Relaxed structures from a DFT study of these cases:
- the Mn-F pair (Mn on Al's site and F off-centre on a vacant Al site) in Al (Fm-3m); 108-site supercell
- Mn on Al's site in Al (Fm-3m); 108-site supercell
- F off-centre on a vacant Al site in Al (Fm-3m); 108-site supercell

They can include metastable forms, forms that only their symmetry keeps from distorting, and reference structures, such as a clean host or a free molecule. Many lattices were held, and may come from another functional. Learned potentials proposed many of the starting structures, and made any amorphous part.

A supercell with Mn in place of Al (107 Al and 1 Mn atoms, net moment 2.2 μB), relaxed in r2SCAN:
108
Lattice="0 0 11.9621 11.9621 0 0 0 11.9621 0" pbc="T T T"
Al 0.015 0 0
Al 3.972 0 0
Mn 7.975 0 0
Al 1.994 1.993 0
Al 6.011 1.963 0
Al 9.938 1.963 0
Al 0 3.987 0
Al 3.987 3.987 0
Al 7.975 4.003 0
Al 1.994 5.981 0
Al 5.981 5.981 0
Al 9.968 5.981 0
Al 0 7.975 0
Al 3.987 7.975 0
Al 7.975 7.959 0
Al 1.994 9.969 0
Al 6.011 9.999 0
Al 9.938 9.999 0
Al 1.994 0 1.993
Al 6.011 0 1.963
Al 9.938 0 1.963
Al 3.996 1.985 1.985
Al 7.975 1.963 1.963
Al 11.954 1.985 1.985
Al 1.994 3.989 1.999
Al 5.99 3.979 1.985
Al 9.96 3.979 1.985
Al 0.002 5.981 1.999
Al 3.986 5.981 1.999
Al 7.975 5.981 1.993
Al 1.994 7.973 1.999
Al 5.99 7.983 1.985
Al 9.96 7.983 1.985
Al 3.996 9.977 1.985
Al 7.975 9.999 1.963
Al 11.954 9.977 1.985
Al 0 0 3.987
Al 3.987 0 3.987
Al 7.975 0 4.003
Al 1.994 1.999 3.989
Al 5.99 1.985 3.979
Al 9.96 1.985 3.979
Al -0.001 3.986 3.986
Al 3.988 3.986 3.986
Al 7.975 3.987 3.987
Al 1.994 5.981 3.988
Al 5.976 5.981 3.989
Al 9.973 5.981 3.989
Al -0.001 7.976 3.986
Al 3.988 7.976 3.986
Al 7.975 7.975 3.987
Al 1.994 9.964 3.989
Al 5.99 9.977 3.979
Al 9.96 9.977 3.979
Al 1.994 0 5.981
Al 5.981 0 5.981
Al 9.968 0 5.981
Al 0.002 1.999 5.981
Al 3.986 1.999 5.981
Al 7.975 1.993 5.981
Al 1.994 3.988 5.981
Al 5.976 3.989 5.981
Al 9.973 3.989 5.981
Al 0.001 5.981 5.981
Al 3.986 5.981 5.981
Al 7.975 5.981 5.981
Al 1.994 7.974 5.981
Al 5.976 7.973 5.981
Al 9.973 7.973 5.981
Al 0.002 9.964 5.981
Al 3.986 9.964 5.981
Al 7.975 9.969 5.981
Al 0 0 7.975
Al 3.987 0 7.975
Al 7.975 0 7.959
Al 1.994 1.999 7.973
Al 5.99 1.985 7.983
Al 9.96 1.985 7.983
Al -0.001 3.986 7.976
Al 3.988 3.986 7.976
Al 7.975 3.987 7.975
Al 1.994 5.981 7.974
Al 5.976 5.981 7.973
Al 9.973 5.981 7.973
Al -0.001 7.976 7.976
Al 3.988 7.976 7.976
Al 7.975 7.975 7.975
Al 1.994 9.964 7.973
Al 5.99 9.977 7.983
Al 9.96 9.977 7.983
Al 1.994 0 9.969
Al 6.011 0 9.999
Al 9.938 0 9.999
Al 3.996 1.985 9.977
Al 7.975 1.963 9.999
Al 11.954 1.985 9.977
Al 1.994 3.989 9.964
Al 5.99 3.979 9.977
Al 9.96 3.979 9.977
Al 0.002 5.981 9.964
Al 3.986 5.981 9.964
Al 7.975 5.981 9.969
Al 1.994 7.973 9.964
Al 5.99 7.983 9.977
Al 9.96 7.983 9.977
Al 3.996 9.977 9.977
Al 7.975 9.999 9.999
Al 11.954 9.977 9.977

A supercell with Mn in place of Al and F in place of Al (106 Al, 1 F and 1 Mn atoms, net moment 2.7 μB), relaxed in r2SCAN:
108
Lattice="0 0 11.9621 11.9621 0 0 0 11.9621 0" pbc="T T T"
Al 6.005 1.949 0
Al 0.008 4.019 0.001
Al 3.995 3.985 -0.001
Al 8.015 3.96 0.018
Al 1.992 5.988 0.001
Al 9.97 5.989 0.002
F 10.869 1.117 0.889
Al 7.959 1.96 1.944
Al 1.966 0.025 1.968
Al 3.993 1.985 1.982
Al 2.034 4.029 2.013
Al 5.985 3.977 1.983
Al 9.969 4.015 1.994
Al 0.004 6.013 2.001
Al 3.995 5.996 2
Al 7.968 5.986 1.996
Al 1.988 7.985 1.993
Al 5.97 7.968 1.989
Al 9.954 7.99 1.983
Al 7.923 9.949 1.974
Al 3.978 9.979 1.986
Al 11.925 10.001 1.961
Al 9.795 11.904 2.011
Al 5.983 11.951 1.966
Al 0.071 2.129 2.064
Al 3.981 0.001 3.981
Al 11.932 0.029 3.959
Al 2.019 2.015 4.012
Al 5.993 1.981 3.972
Al 9.956 1.991 3.978
Al 0.018 4.033 4.028
Al 4.008 3.998 3.997
Al 7.973 3.985 3.997
Al 2.009 6.004 4.004
Al 5.974 5.984 3.992
Al 9.973 5.99 3.989
Al 3.982 7.98 3.989
Al 7.962 7.96 3.997
Al 11.954 7.989 3.981
Al 1.979 9.982 3.975
Al 5.967 9.962 3.992
Al 9.94 9.968 3.987
Al 7.937 11.947 4.032
Al 1.987 0.004 5.972
Al 9.964 0.004 5.977
Al 0 2.002 5.977
Al 4.001 2 5.991
Al 7.972 1.993 5.985
Al 2.009 4.002 5.997
Al 5.984 3.985 5.99
Al 9.972 3.99 5.984
Al 0.003 6 5.989
Al 3.99 5.988 5.988
Al 7.978 5.976 5.988
Al 1.997 7.976 5.976
Al 5.971 7.965 5.988
Al 9.967 7.969 5.989
Al 3.981 9.965 5.977
Al 7.958 9.958 5.994
Al 11.956 9.974 5.97
Al 5.967 11.958 5.988
Al 7.971 0 7.96
Al 11.961 -0.001 7.952
Al 1.995 1.997 7.967
Al 6.01 1.984 8.003
Al 9.962 1.984 7.983
Al 0.004 3.994 7.964
Al 4 3.983 7.98
Al 7.982 3.977 7.989
Al 2.001 5.987 7.968
Al 5.976 5.983 7.971
Al 9.97 5.971 7.985
Al 3.996 7.969 7.968
Al 7.976 7.968 7.98
Al 11.961 7.97 7.96
Al 2.005 9.954 7.951
Al 5.983 9.974 7.978
Al 9.957 9.984 7.982
Al 3.996 11.959 7.962
Al 0.003 1.994 9.946
Al 0.001 9.942 9.936
Al 2.024 11.947 9.927
Al 9.937 0.001 9.986
Al 4 1.982 9.976
Al 9.985 3.948 10.014
Al 2.012 3.992 9.959
Al 6.002 3.97 9.983
Al 0.001 5.992 9.961
Al 3.995 5.978 9.965
Al 7.977 5.97 9.971
Al 2.005 7.959 9.951
Al 5.988 7.969 9.975
Al 9.958 7.983 9.976
Al 4.001 9.962 9.959
Al 7.961 9.978 9.993
Al 6.001 11.954 9.997
Al 8.028 1.94 10.068
Al 0.068 11.898 11.834
Al 2.005 9.946 11.945
Al 1.994 1.997 11.957
Al 5.992 5.962 11.96
Al 3.994 7.963 11.958
Al 7.967 7.953 11.96
Al 11.955 7.985 11.958
Al 5.975 9.97 11.958
Al 9.924 9.997 11.959
Mn 7.895 11.889 11.96
Al 3.965 11.958 11.957

A supercell with Mn in place of Al and F in place of Al (106 Al, 1 F and 1 Mn atoms, net moment 2.5 μB), relaxed in r2SCAN:
108
Lattice="0 0 11.9621 11.9621 0 0 0 11.9621 0" pbc="T T T"
Al 3.974 0.006 0
Al 1.988 2 -0.001
Al 5.997 1.978 0.005
Al 9.932 1.973 0
Al 3.996 3.979 0.005
Al 7.969 4.001 0
Al 11.958 3.988 0.003
Al 2.016 5.959 0.016
Al 5.975 5.987 -0.001
Al 9.964 5.978 0.003
Al 3.987 7.979 0.003
Al 1.996 9.973 0.003
Al 6.002 10.005 0
Al 0.075 7.9 0.134
Al 8.025 9.987 1.893
Al 9.95 11.912 1.893
Al 2.006 0.004 1.998
Al 6.012 0.002 1.966
Al 3.997 1.983 1.988
Al 7.973 1.963 1.966
Al 11.949 1.989 1.986
Al 2.006 3.971 2.013
Al 5.992 3.978 1.988
Al 9.958 3.974 1.988
Al 0.016 5.94 2.039
Al 4.004 5.969 2.013
Al 7.971 5.969 1.998
Al 2.034 7.959 2.039
Al 5.986 7.988 1.986
Al 9.967 7.974 2.01
Al 0 9.97 2.01
Al 4.001 9.979 1.988
Al 11.956 0.001 3.988
Al 1.996 1.998 3.993
Al 5.985 1.989 3.984
Al 9.954 1.966 3.961
Al 3.997 3.978 3.994
Al 7.976 3.981 3.985
Al 11.961 3.975 4.002
Al 2.008 5.967 4.011
Al 5.977 5.979 3.993
Al 9.974 5.98 3.995
Al 0.005 7.969 4.015
Al 4 7.976 4.002
Al 7.973 7.98 3.988
Al 1.995 9.963 3.995
Al 6.009 9.983 3.961
Al 9.96 9.977 3.976
Al 3.994 11.961 3.985
Al 7.978 11.959 3.986
Al 2.003 0.012 5.965
Al 5.987 -0.001 5.975
Al 9.967 0 5.978
Al 0.002 2.008 5.972
Al 3.994 2.001 5.973
Al 7.975 1.988 5.975
Al 1.996 3.996 5.985
Al 5.974 3.981 5.973
Al 9.968 3.972 5.971
Al 3.979 5.979 5.985
Al 7.963 5.971 5.965
Al 11.96 5.982 5.988
Al 1.993 7.977 5.988
Al 5.966 7.973 5.972
Al 9.969 7.976 5.984
Al -0.001 9.968 5.984
Al 4.003 9.969 5.971
Al 7.974 9.97 5.978
Al 0.007 0.039 7.941
Al 7.935 7.968 7.941
Al 4.004 0.014 7.964
Al 7.972 0.003 7.957
Al 2.005 2.015 7.958
Al 5.984 1.991 7.979
Al 9.957 1.98 7.993
Al 3.985 3.99 7.974
Al 7.961 3.971 7.964
Al 11.954 3.991 7.98
Al 1.981 5.993 7.984
Al 5.96 5.97 7.958
Al 9.957 5.956 7.951
Al 3.984 7.983 7.98
Al 11.942 7.995 7.992
Al 2.019 9.98 7.951
Al 5.995 9.98 7.993
Al 9.956 9.981 7.986
Al 9.832 7.903 9.899
Al 0.072 10.105 9.899
Al 2.029 0.042 9.952
Al 5.997 0.011 9.999
Al 9.927 0.007 10.03
Al 3.999 2.002 9.973
Al 7.964 1.977 9.999
Al 11.95 2.006 9.975
Al 1.988 3.995 9.967
Al 5.973 3.975 9.973
Al 9.954 3.981 9.98
Al 7.933 5.946 9.952
Al 3.98 5.986 9.967
Al 11.938 5.999 9.988
Al 1.976 7.998 9.988
Al 5.969 7.987 9.975
Al 3.994 9.983 9.98
Al 7.968 10.01 10.03
F 10.874 9.063 11.06
Al 0.015 0.021 11.959
Mn 7.931 0.043 11.959
Al 7.953 7.96 11.959

A supercell with Mn in place of Al and F in place of Al (106 Al, 1 F and 1 Mn atoms, net moment 2.6 μB), relaxed in r2SCAN:
108
Lattice="0 0 11.9621 11.9621 0 0 0 11.9621 0" pbc="T T T"
Al 7.975 3.998 0
Al 11.96 3.98 0.001
Al 1.996 5.981 0.001
Al 6.017 6.027 0.018
Al 9.978 5.956 0.002
Al 0 7.973 -0.001
Al 3.986 7.98 0.001
F 8.88 8.812 0.905
Al 9.911 11.936 1.936
Al 5.967 0.039 1.972
Al 3.979 1.992 1.987
Al 7.969 1.952 1.958
Al 11.949 1.971 1.982
Al 9.964 3.946 1.989
Al 2.004 3.971 2.002
Al 5.985 3.969 1.986
Al 0.041 5.935 2.014
Al 3.981 5.978 1.997
Al 7.976 5.956 2.003
Al 1.991 7.968 1.996
Al 5.965 7.986 1.988
Al 11.931 9.95 1.96
Al 3.973 9.981 1.986
Al 7.865 10.074 2.005
Al 1.985 11.959 1.99
Al 10.048 7.836 2.073
Al 3.968 0.012 3.997
Al 7.959 0.016 4.018
Al 1.99 1.993 3.989
Al 5.976 1.999 3.989
Al 9.957 1.971 3.974
Al 0.013 3.962 4
Al 3.983 3.98 3.99
Al 7.975 3.98 3.985
Al 9.989 5.935 4.029
Al 2.011 5.967 4.002
Al 5.974 5.977 4.003
Al 0.027 7.956 4.014
Al 3.987 7.979 3.985
Al 7.974 7.973 3.987
Al 9.934 9.95 3.956
Al 1.987 9.961 3.984
Al 5.962 9.991 4
Al 11.947 11.948 3.972
Al 5.968 0.012 5.99
Al 0.002 1.993 5.978
Al 3.979 2.006 5.989
Al 7.97 2.002 5.987
Al 2.001 3.983 5.988
Al 5.977 3.99 5.989
Al 9.976 3.971 5.992
Al 0.014 5.967 5.999
Al 3.989 5.981 5.989
Al 7.976 5.981 5.984
Al 2.005 7.971 5.993
Al 5.978 7.976 5.981
Al 9.971 7.968 5.979
Al 3.973 9.965 5.986
Al 7.971 9.967 5.976
Al 11.959 9.961 5.974
Al 1.989 11.96 5.977
Al 9.965 11.959 5.972
Al 0.009 0.012 7.956
Al 3.982 0.003 7.969
Al 7.973 0.001 7.951
Al 2.001 2.006 7.967
Al 5.989 1.991 7.985
Al 9.962 1.992 7.966
Al 0.002 3.98 7.971
Al 3.986 3.979 7.973
Al 7.973 4.001 7.989
Al 2.002 5.981 7.977
Al 5.983 5.986 7.981
Al 9.972 5.978 7.969
Al 4.001 7.975 7.988
Al 7.976 7.98 7.974
Al 11.959 7.979 7.974
Al 1.998 9.965 7.96
Al 5.987 9.98 7.975
Al 9.961 9.981 7.96
Al 0.012 9.991 9.95
Al 2.003 0.012 9.955
Al 6.003 0.018 9.991
Al 9.947 0.039 9.954
Al 0.002 1.999 9.963
Al 3.997 1.991 9.977
Al 7.97 1.969 9.997
Al 2.002 3.99 9.964
Al 5.99 3.986 9.978
Al 9.961 3.969 9.972
Al 0.016 5.977 9.961
Al 3.994 5.986 9.971
Al 7.993 6.027 10.005
Al 1.994 7.976 9.965
Al 6.028 8 10.016
Al 9.962 7.986 9.953
Al 3.987 9.98 9.974
Al 7.97 10.011 9.974
Al 0.031 0.016 11.946
Mn 7.959 0.005 11.946
Al 9.98 10.074 11.852
Al 3.964 0.001 11.96
Al 2 2.002 11.958
Al 6.01 1.969 11.958
Al 9.932 1.952 11.957
Al 4.002 4.001 11.961
Al 1.989 9.967 11.959
Al 5.986 10.011 11.958

A supercell with Mn in place of Al and F in place of Al (106 Al, 1 F and 1 Mn atoms, net moment 2.5 μB), relaxed in r2SCAN:
108
Lattice="0 0 11.9621 11.9621 0 0 0 11.9621 0" pbc="T T T"
Al 2.022 1.996 0.006
Al 6.023 1.966 -0.001
Al 9.866 2.066 0.046
Al 4.001 3.989 0.003
Al 7.944 4.038 0.014
Al 1.995 5.991 0.001
Al 5.975 5.997 0.005
Al 9.965 6.007 0.001
Al 0.001 7.985 -0.001
Al 4.004 7.967 0.005
Al 7.977 7.969 0
Al 2.033 9.933 0.016
Al 6.016 10.002 0
Al 4 11.956 0.007
Al 0.136 11.904 0.058
Al 9.959 0.026 1.933
Al 7.993 10.014 1.948
Al 6.016 0 1.96
Al 4.002 1.983 1.986
Al 7.954 1.972 1.984
Al 11.959 1.989 1.985
Al 1.998 3.993 2.011
Al 5.977 3.992 1.998
Al 9.946 4.005 2.008
Al 3.993 5.987 2.003
Al 7.96 5.999 2.006
Al 11.96 5.982 1.994
Al 2.008 7.958 2.01
Al 5.994 7.987 1.987
Al 9.96 7.993 1.979
Al 0.006 9.96 2.002
Al 4.021 9.963 1.999
Al 2.033 11.946 2.029
Al 0.001 0.001 3.977
Al 7.977 0 3.993
Al 1.994 1.998 3.989
Al 5.982 1.988 3.987
Al 9.96 1.985 3.969
Al 3.986 3.986 3.995
Al 7.963 4 4
Al 11.959 3.988 3.985
Al 1.993 5.98 3.997
Al 5.968 5.988 3.995
Al 9.969 5.995 3.994
Al 0 7.967 3.995
Al 3.998 7.968 3.994
Al 7.972 7.978 3.984
Al 2.008 9.952 4.004
Al 5.994 9.975 3.975
Al 9.96 9.983 3.969
Al 4.004 11.957 3.995
Al 1.995 -0.001 5.972
Al 3.975 2.001 5.994
Al 7.974 1.992 5.976
Al 11.961 1.996 5.973
Al 1.991 3.987 5.987
Al 5.971 3.99 5.983
Al 9.97 3.992 5.971
Al 0.002 5.97 5.992
Al 3.987 5.984 5.978
Al 7.972 5.986 5.976
Al 1.993 7.965 5.982
Al 5.968 7.967 5.974
Al 9.969 7.969 5.967
Al 3.993 9.959 5.975
Al 7.96 9.956 5.963
Al 11.96 9.968 5.98
Al 5.975 11.958 5.966
Al 9.965 11.961 5.955
Al 7.944 11.948 7.924
Al 11.957 0.004 7.957
Al 1.96 1.98 8.009
Al 5.991 1.985 7.981
Al 9.959 1.985 7.956
Al 3.985 3.983 7.979
Al 7.962 3.99 7.973
Al 11.946 3.954 8.009
Al 1.991 5.975 7.976
Al 5.971 5.979 7.972
Al 9.97 5.991 7.97
Al 3.986 7.967 7.976
Al 7.963 7.962 7.962
Al 11.959 7.977 7.974
Al 1.998 9.951 7.969
Al 5.977 9.964 7.97
Al 9.946 9.954 7.957
Al 4.001 11.959 7.973
Al 9.866 11.917 9.896
Al 6.023 0.001 9.996
Al 4.009 1.982 9.98
Al 7.973 1.967 9.995
Al 1.96 3.953 9.982
Al 5.991 3.981 9.977
Al 9.959 4.006 9.977
Al 3.975 5.968 9.961
Al 7.974 5.986 9.97
Al 11.961 5.989 9.966
Al 1.994 7.973 9.964
Al 5.982 7.975 9.975
Al 9.96 7.993 9.977
Al 4.002 9.976 9.979
Al 7.954 9.978 9.99
Al 11.959 9.978 9.973
Al 2.022 11.956 9.967
F 11.125 1.129 10.833
Al 9.959 10.029 11.937
Mn 7.992 0.012 11.95
Al 11.957 4.005 11.958

A supercell with Mn in place of Al and F in place of Al (106 Al, 1 F and 1 Mn atoms, net moment 2.5 μB), relaxed in r2SCAN:
108
Lattice="0 0 11.9621 11.9621 0 0 0 11.9621 0" pbc="T T T"
Al 3.965 -0.001 0.005
Al 1.978 1.98 0.013
Al 11.958 3.977 0.004
Al 9.968 5.978 -0.001
Al 6.004 10.002 -0.001
Al 11.948 11.937 0.021
Al 9.812 0.073 1.898
Al 7.93 2.004 1.946
Al 0.058 9.844 1.917
Al 5.985 0.006 1.958
Al 3.988 1.982 1.986
Al 11.926 1.961 2.006
Al 1.989 3.983 1.999
Al 5.973 3.988 1.98
Al 9.953 3.974 1.985
Al 0.005 5.954 1.995
Al 3.993 5.964 1.993
Al 7.97 5.976 1.991
Al 2.03 7.935 1.984
Al 5.981 7.981 1.984
Al 9.961 7.961 1.981
Al 3.992 9.976 1.987
Al 7.943 9.992 1.963
Al 1.969 11.936 2.017
F 10.843 10.862 3.077
Al 3.985 -0.001 3.99
Al 2.012 2.016 4.004
Al 5.987 1.984 3.976
Al 9.952 1.984 3.979
Al 3.999 3.997 3.989
Al 7.973 3.988 3.986
Al 11.958 3.98 3.988
Al 1.995 5.975 3.988
Al 5.989 5.996 3.99
Al 9.974 5.976 3.986
Al 0.002 7.95 3.985
Al 3.989 7.973 3.986
Al 8.02 8.022 3.967
Al 1.994 9.96 3.99
Al 5.984 9.98 3.976
Al 7.956 11.959 3.998
Al 0.064 0.059 4.117
Al 9.989 8.011 5.948
Al 8.012 9.986 5.946
Al 2.033 0.015 6.022
Al 5.975 0.003 5.984
Al 9.969 0.001 6.002
Al 0.015 2.032 6.02
Al 4.002 2.012 5.996
Al 7.971 2.006 5.985
Al 2.008 4.004 5.996
Al 5.981 3.996 5.98
Al 9.974 3.993 5.982
Al 0.005 5.974 5.986
Al 3.991 5.982 5.983
Al 7.978 5.988 5.977
Al 2.007 7.967 5.985
Al 5.985 7.977 5.977
Al 0.003 9.966 6.007
Al 3.989 9.965 5.984
Al -0.001 0.003 8.004
Al 4.001 0.005 7.995
Al 7.97 0.004 7.972
Al 2.009 2.013 7.994
Al 5.984 1.991 7.986
Al 9.96 1.984 7.989
Al 0.003 3.995 7.99
Al 3.994 3.996 7.982
Al 7.974 3.992 7.974
Al 2 5.974 7.976
Al 5.976 5.978 7.978
Al 9.971 5.993 7.96
Al 0.002 7.97 7.983
Al 3.996 7.976 7.974
Al 7.98 7.982 7.971
Al 1.994 9.964 7.979
Al 6.002 9.976 7.972
Al 9.962 9.981 7.995
Al 2.007 7.957 9.948
Al 1.988 -0.001 9.978
Al 5.997 0.004 9.993
Al 9.929 0.001 10.006
Al 3.989 1.988 9.98
Al 7.957 1.974 9.984
Al 11.948 1.982 9.987
Al 1.994 3.984 9.968
Al 5.98 3.988 9.965
Al 9.955 3.988 9.967
Al 0.006 5.964 9.954
Al 3.994 5.974 9.957
Al 7.975 5.983 9.961
Al 5.991 7.984 9.968
Al 9.962 7.982 9.974
Al 4.004 9.974 9.967
Al 7.97 10.003 9.999
Al 11.95 9.971 9.982
Mn 7.93 0.017 11.935
Al 5.989 1.976 11.947
Al 9.916 1.988 11.94
Al 7.959 4.018 11.949
Al 2.007 5.96 11.948
Al 0.014 7.933 11.924
Al 7.97 7.957 11.946
Al 2.011 9.954 11.942
Al 3.984 3.981 11.959
Al 5.976 5.976 11.955
Al 4.003 7.964 11.951
Al 9.931 9.994 11.958
